Relaxed structures from a DFT study of a single Ru adatom at a B step (with a triangular microfacet), with In in every third site of its edge, of Ru(0001)

They can include metastable forms and reference structures, such as a clean host or a free molecule. Learned potentials proposed many of the starting structures, and made any amorphous part.

A clean slab (InRu107, net moment 0.2 μB), relaxed in r2SCAN+rVV10 with the first 54 atoms held:
108
Lattice="8.0898 0 0 0 19.1606 0 0 0 24.7" pbc="T T F"
Ru 1.348 0.453 2
Ru 4.045 0.453 2
Ru 6.742 0.453 2
Ru 1.348 11.552 2.346
Ru 4.045 11.552 2.346
Ru 6.742 11.552 2.346
Ru 0 2.73 2.518
Ru 2.697 2.73 2.518
Ru 5.393 2.73 2.518
Ru 0 13.829 2.864
Ru 2.697 13.829 2.864
Ru 5.393 13.829 2.864
Ru 1.348 5.007 3.037
Ru 4.045 5.007 3.037
Ru 6.742 5.007 3.037
Ru 1.348 16.106 3.382
Ru 4.045 16.106 3.382
Ru 6.742 16.106 3.382
Ru 0 7.284 3.555
Ru 2.697 7.284 3.555
Ru 5.393 7.284 3.555
Ru 0 18.383 3.901
Ru 2.697 18.383 3.901
Ru 5.393 18.383 3.901
Ru 1.348 9.561 4.074
Ru 4.045 9.561 4.074
Ru 6.742 9.561 4.074
Ru 1.348 1.499 4.419
Ru 4.045 1.499 4.419
Ru 6.742 1.499 4.419
Ru 0 11.838 4.592
Ru 2.697 11.838 4.592
Ru 5.393 11.838 4.592
Ru 0 3.776 4.937
Ru 2.697 3.776 4.937
Ru 5.393 3.776 4.937
Ru 1.348 14.116 5.11
Ru 4.045 14.116 5.11
Ru 6.742 14.116 5.11
Ru 1.348 6.053 5.456
Ru 4.045 6.053 5.456
Ru 6.742 6.053 5.456
Ru 0 16.393 5.629
Ru 2.697 16.393 5.629
Ru 5.393 16.393 5.629
Ru 0 8.33 5.974
Ru 2.697 8.33 5.974
Ru 5.393 8.33 5.974
Ru 1.348 18.67 6.147
Ru 4.045 18.67 6.147
Ru 6.742 18.67 6.147
Ru 1.348 10.608 6.493
Ru 4.045 10.608 6.493
Ru 6.742 10.608 6.493
Ru 2.697 1.807 6.668
Ru 5.394 1.806 6.668
Ru 8.089 1.806 6.668
Ru 2.697 12.891 7.018
Ru 5.403 12.9 7.006
Ru 8.08 12.9 7.006
Ru 1.348 4.067 7.19
Ru 4.045 4.067 7.19
Ru 6.742 4.069 7.19
Ru 1.347 15.184 7.53
Ru 4.046 15.184 7.53
Ru 6.742 15.18 7.538
Ru 2.697 6.338 7.694
Ru 5.395 6.346 7.698
Ru 8.088 6.346 7.698
Ru 2.697 17.442 8.036
Ru 5.396 17.45 8.036
Ru 8.087 17.45 8.036
Ru 1.347 8.622 8.222
Ru 4.046 8.622 8.222
Ru 6.742 8.623 8.218
Ru 1.35 0.562 8.562
Ru 4.043 0.562 8.562
Ru 6.742 0.559 8.558
Ru 0.011 10.893 8.737
Ru 2.697 10.908 8.702
Ru 5.383 10.893 8.737
Ru 0.001 2.878 9.092
Ru 2.697 2.868 9.084
Ru 5.392 2.878 9.092
Ru 1.344 13.219 9.237
Ru 4.049 13.219 9.237
Ru 6.742 13.214 9.303
Ru 1.34 5.128 9.532
Ru 4.053 5.128 9.532
Ru 6.742 5.108 9.53
Ru 2.697 15.45 9.697
Ru 5.394 15.464 9.709
Ru 8.089 15.464 9.709
Ru 0.014 7.418 10.05
Ru 2.697 7.389 10.038
Ru 5.379 7.418 10.05
Ru 1.349 17.775 10.21
Ru 4.045 17.775 10.21
Ru 6.742 17.773 10.21
Ru 1.327 9.611 10.552
Ru 4.066 9.611 10.552
Ru 6.742 9.687 10.558
Ru -0.001 0.773 10.682
Ru 2.697 0.77 10.686
Ru 5.394 0.773 10.682
Ru 5.465 11.863 11.043
Ru 8.018 11.863 11.043
In 2.697 11.987 11.427

A clean slab (InRu107), relaxed in PBEsol with the first 54 atoms held:
108
Lattice="8.0733 0 0 0 19.1215 0 0 0 24.6496" pbc="T T F"
Ru 1.345 0.452 1.996
Ru 4.037 0.452 1.996
Ru 6.728 0.452 1.996
Ru 1.345 11.528 2.341
Ru 4.037 11.528 2.341
Ru 6.728 11.528 2.341
Ru 0 2.725 2.513
Ru 2.691 2.725 2.513
Ru 5.382 2.725 2.513
Ru 0 13.8 2.858
Ru 2.691 13.8 2.858
Ru 5.382 13.8 2.858
Ru 1.345 4.997 3.03
Ru 4.037 4.997 3.03
Ru 6.728 4.997 3.03
Ru 1.345 16.073 3.375
Ru 4.037 16.073 3.375
Ru 6.728 16.073 3.375
Ru 0 7.269 3.548
Ru 2.691 7.269 3.548
Ru 5.382 7.269 3.548
Ru 0 18.345 3.893
Ru 2.691 18.345 3.893
Ru 5.382 18.345 3.893
Ru 1.345 9.542 4.065
Ru 4.037 9.542 4.065
Ru 6.728 9.542 4.065
Ru 1.345 1.496 4.41
Ru 4.037 1.496 4.41
Ru 6.728 1.496 4.41
Ru 0 11.814 4.582
Ru 2.691 11.814 4.582
Ru 5.382 11.814 4.582
Ru 0 3.769 4.927
Ru 2.691 3.769 4.927
Ru 5.382 3.769 4.927
Ru 1.345 14.087 5.1
Ru 4.037 14.087 5.1
Ru 6.728 14.087 5.1
Ru 1.345 6.041 5.445
Ru 4.037 6.041 5.445
Ru 6.728 6.041 5.445
Ru 0 16.359 5.617
Ru 2.691 16.359 5.617
Ru 5.382 16.359 5.617
Ru 0 8.313 5.962
Ru 2.691 8.313 5.962
Ru 5.382 8.313 5.962
Ru 1.345 18.632 6.134
Ru 4.037 18.632 6.134
Ru 6.728 18.632 6.134
Ru 1.345 10.586 6.479
Ru 4.037 10.586 6.479
Ru 6.728 10.586 6.479
Ru 2.691 1.802 6.655
Ru 5.383 1.801 6.655
Ru 8.072 1.801 6.655
Ru 2.691 12.864 7.006
Ru 5.391 12.873 6.993
Ru 8.064 12.873 6.993
Ru 1.345 4.058 7.177
Ru 4.037 4.058 7.177
Ru 6.728 4.061 7.177
Ru 6.728 15.147 7.525
Ru 1.344 15.151 7.517
Ru 4.038 15.151 7.517
Ru 2.691 6.324 7.679
Ru 5.384 6.331 7.683
Ru 8.072 6.331 7.683
Ru 2.691 17.405 8.02
Ru 5.384 17.412 8.02
Ru 8.071 17.412 8.02
Ru 1.345 8.604 8.208
Ru 4.037 8.604 8.208
Ru 6.728 8.603 8.202
Ru 1.347 0.562 8.544
Ru 4.035 0.562 8.544
Ru 6.728 0.558 8.54
Ru 0.01 10.868 8.72
Ru 2.691 10.884 8.687
Ru 5.372 10.868 8.72
Ru 0.001 2.868 9.078
Ru 2.691 2.859 9.07
Ru 5.381 2.868 9.078
Ru 1.342 13.19 9.224
Ru 4.04 13.19 9.224
Ru 6.728 13.185 9.283
Ru 1.338 5.118 9.516
Ru 4.044 5.118 9.516
Ru 6.728 5.101 9.515
Ru 2.691 15.42 9.682
Ru 5.383 15.433 9.693
Ru 8.072 15.433 9.693
Ru 0.012 7.399 10.031
Ru 2.691 7.37 10.021
Ru 5.37 7.399 10.031
Ru 1.346 17.733 10.189
Ru 4.036 17.733 10.189
Ru 6.728 17.731 10.189
Ru 1.324 9.588 10.534
Ru 4.058 9.588 10.534
Ru 6.728 9.659 10.538
Ru 2.691 0.762 10.663
Ru 5.383 0.766 10.66
Ru 8.072 0.766 10.66
Ru 5.456 11.832 11.021
Ru 8 11.832 11.021
In 2.691 11.955 11.405

A clean slab (InRu107), relaxed in RPBE with the first 54 atoms held:
108
Lattice="8.2032 0 0 0 19.4292 0 0 0 25.0463" pbc="T T F"
Ru 1.367 0.46 2.028
Ru 4.102 0.46 2.028
Ru 6.836 0.46 2.028
Ru 1.367 11.714 2.379
Ru 4.102 11.714 2.379
Ru 6.836 11.714 2.379
Ru 0 2.769 2.554
Ru 2.734 2.769 2.554
Ru 5.469 2.769 2.554
Ru 0 14.023 2.904
Ru 2.734 14.023 2.904
Ru 5.469 14.023 2.904
Ru 1.367 5.077 3.079
Ru 4.102 5.077 3.079
Ru 6.836 5.077 3.079
Ru 1.367 16.331 3.43
Ru 4.102 16.331 3.43
Ru 6.836 16.331 3.43
Ru 0 7.386 3.605
Ru 2.734 7.386 3.605
Ru 5.469 7.386 3.605
Ru 0 18.64 3.955
Ru 2.734 18.64 3.955
Ru 5.469 18.64 3.955
Ru 1.367 9.695 4.131
Ru 4.102 9.695 4.131
Ru 6.836 9.695 4.131
Ru 1.367 1.52 4.481
Ru 4.102 1.52 4.481
Ru 6.836 1.52 4.481
Ru 0 12.005 4.656
Ru 2.734 12.005 4.656
Ru 5.469 12.005 4.656
Ru 0 3.829 5.007
Ru 2.734 3.829 5.007
Ru 5.469 3.829 5.007
Ru 1.367 14.313 5.182
Ru 4.102 14.313 5.182
Ru 6.836 14.313 5.182
Ru 1.367 6.138 5.532
Ru 4.102 6.138 5.532
Ru 6.836 6.138 5.532
Ru 0 16.622 5.707
Ru 2.734 16.622 5.707
Ru 5.469 16.622 5.707
Ru 0 8.447 6.058
Ru 2.734 8.447 6.058
Ru 5.469 8.447 6.058
Ru 1.367 18.931 6.233
Ru 4.102 18.931 6.233
Ru 6.836 18.931 6.233
Ru 1.367 10.756 6.584
Ru 4.102 10.756 6.584
Ru 6.836 10.756 6.584
Ru 2.734 1.831 6.759
Ru 5.47 1.829 6.76
Ru 8.202 1.829 6.76
Ru 2.734 13.07 7.116
Ru 5.478 13.081 7.102
Ru 8.194 13.081 7.102
Ru 1.367 4.124 7.291
Ru 4.102 4.124 7.291
Ru 6.836 4.127 7.29
Ru 1.366 15.396 7.636
Ru 4.103 15.396 7.636
Ru 6.836 15.392 7.644
Ru 2.734 6.427 7.8
Ru 5.471 6.435 7.805
Ru 8.201 6.435 7.805
Ru 2.734 17.686 8.147
Ru 5.471 17.694 8.147
Ru 8.201 17.694 8.147
Ru 1.367 8.742 8.34
Ru 4.102 8.742 8.34
Ru 6.836 8.742 8.333
Ru 1.369 0.572 8.684
Ru 4.099 0.572 8.684
Ru 6.836 0.568 8.68
Ru 2.734 11.061 8.825
Ru 0.011 11.044 8.861
Ru 5.458 11.044 8.861
Ru 0.001 2.916 9.213
Ru 2.734 2.906 9.205
Ru 5.468 2.916 9.213
Ru 1.363 13.402 9.363
Ru 4.106 13.402 9.363
Ru 6.836 13.397 9.43
Ru 1.359 5.201 9.661
Ru 4.11 5.201 9.661
Ru 6.836 5.182 9.66
Ru 2.734 15.666 9.829
Ru 5.47 15.68 9.84
Ru 8.202 15.68 9.84
Ru 0.014 7.522 10.188
Ru 2.734 7.492 10.176
Ru 5.455 7.522 10.188
Ru 1.368 18.021 10.348
Ru 4.101 18.021 10.348
Ru 6.836 18.019 10.348
Ru 1.347 9.743 10.699
Ru 4.122 9.743 10.699
Ru 6.836 9.819 10.704
Ru -0.001 0.773 10.834
Ru 2.734 0.77 10.837
Ru 5.47 0.773 10.834
Ru 5.546 12.026 11.199
Ru 8.126 12.026 11.199
In 2.734 12.164 11.625
